Relaxed surfaces of SrBe3O4 (P-62c)

Miller indices refer to the conventional cell with roughly a = 4.6 Å, c = 8.9 Å. A slab's termination, or an adsorbate's site, needn't be the most stable one. Unless it was free, the lattice is the bulk crystal's, which may come from another functional.

A (10-10) slab with F added as an adsorbate (Be24FO32Sr8, net moment 1 μB), relaxed in HSE06+D4 with the first 32 atoms held:
65
Lattice="-9.174 0 0 -4.587 -8.9173 0 0 0 22.0294" pbc="T T F"
O -12.37 -8.567 6.481
O -7.783 -8.567 6.481
Sr -9.339 -6.688 6.533
Sr -4.752 -6.688 6.533
O -7.783 -4.809 6.481
O -3.196 -4.809 6.481
Be -8.861 -3.728 6.817
Be -4.274 -3.728 6.817
Be -8.861 -0.731 6.817
Be -4.274 -0.731 6.817
O -8.739 -2.229 6.876
O -4.152 -2.229 6.876
Be -11.524 -8.877 7.715
Be -6.937 -8.877 7.715
Be -6.937 -4.499 7.715
Be -2.35 -4.499 7.715
O -9.989 -4.417 7.746
O -5.402 -4.417 7.746
O -5.402 -0.041 7.746
O -0.815 -0.041 7.746
O -9.269 -6.688 9.017
O -4.682 -6.688 9.017
Be -9.232 -8.295 9.096
Be -4.645 -8.295 9.096
Be -9.232 -5.081 9.096
Be -4.645 -5.081 9.096
O -7.696 -4.444 9.099
O -3.109 -4.444 9.099
O -7.696 -0.015 9.099
O -3.109 -0.015 9.099
Sr -9.262 -2.229 9.269
Sr -4.675 -2.229 9.269
Sr -6.961 -6.694 10.224
Sr -11.545 -6.627 10.249
O -10.001 -8.885 10.435
O -5.411 -8.915 10.418
O -10.002 -4.488 10.385
O -5.396 -4.453 10.402
Be -6.937 -3.838 10.417
Be -6.942 -0.599 10.421
Be -2.363 -0.649 10.445
Be -2.354 -3.845 10.451
O -6.996 -2.206 10.535
O -2.404 -2.245 10.526
O -7.701 -4.54 11.71
Be -9.235 -4.436 11.738
O -7.718 -8.904 11.79
O -12.305 -8.758 11.76
O -3.104 -4.578 11.752
Be -4.638 -4.424 11.793
Be -4.655 -0.051 11.807
Be -0.08 -0.008 11.796
O -6.467 -6.705 12.594
Be -11.232 -8.24 12.749
Be -6.584 -8.196 12.689
Be -6.585 -5.213 12.653
O -11.151 -6.656 12.879
O -9.984 -4.069 12.965
O -5.543 -4.113 12.975
Sr -7.071 -2.317 12.987
O -5.528 -0.287 13.046
O -0.896 -0.324 13.03
Be -11.322 -4.921 13.095
Sr -2.41 -2.251 13.113
F -2.863 -4.377 14.316
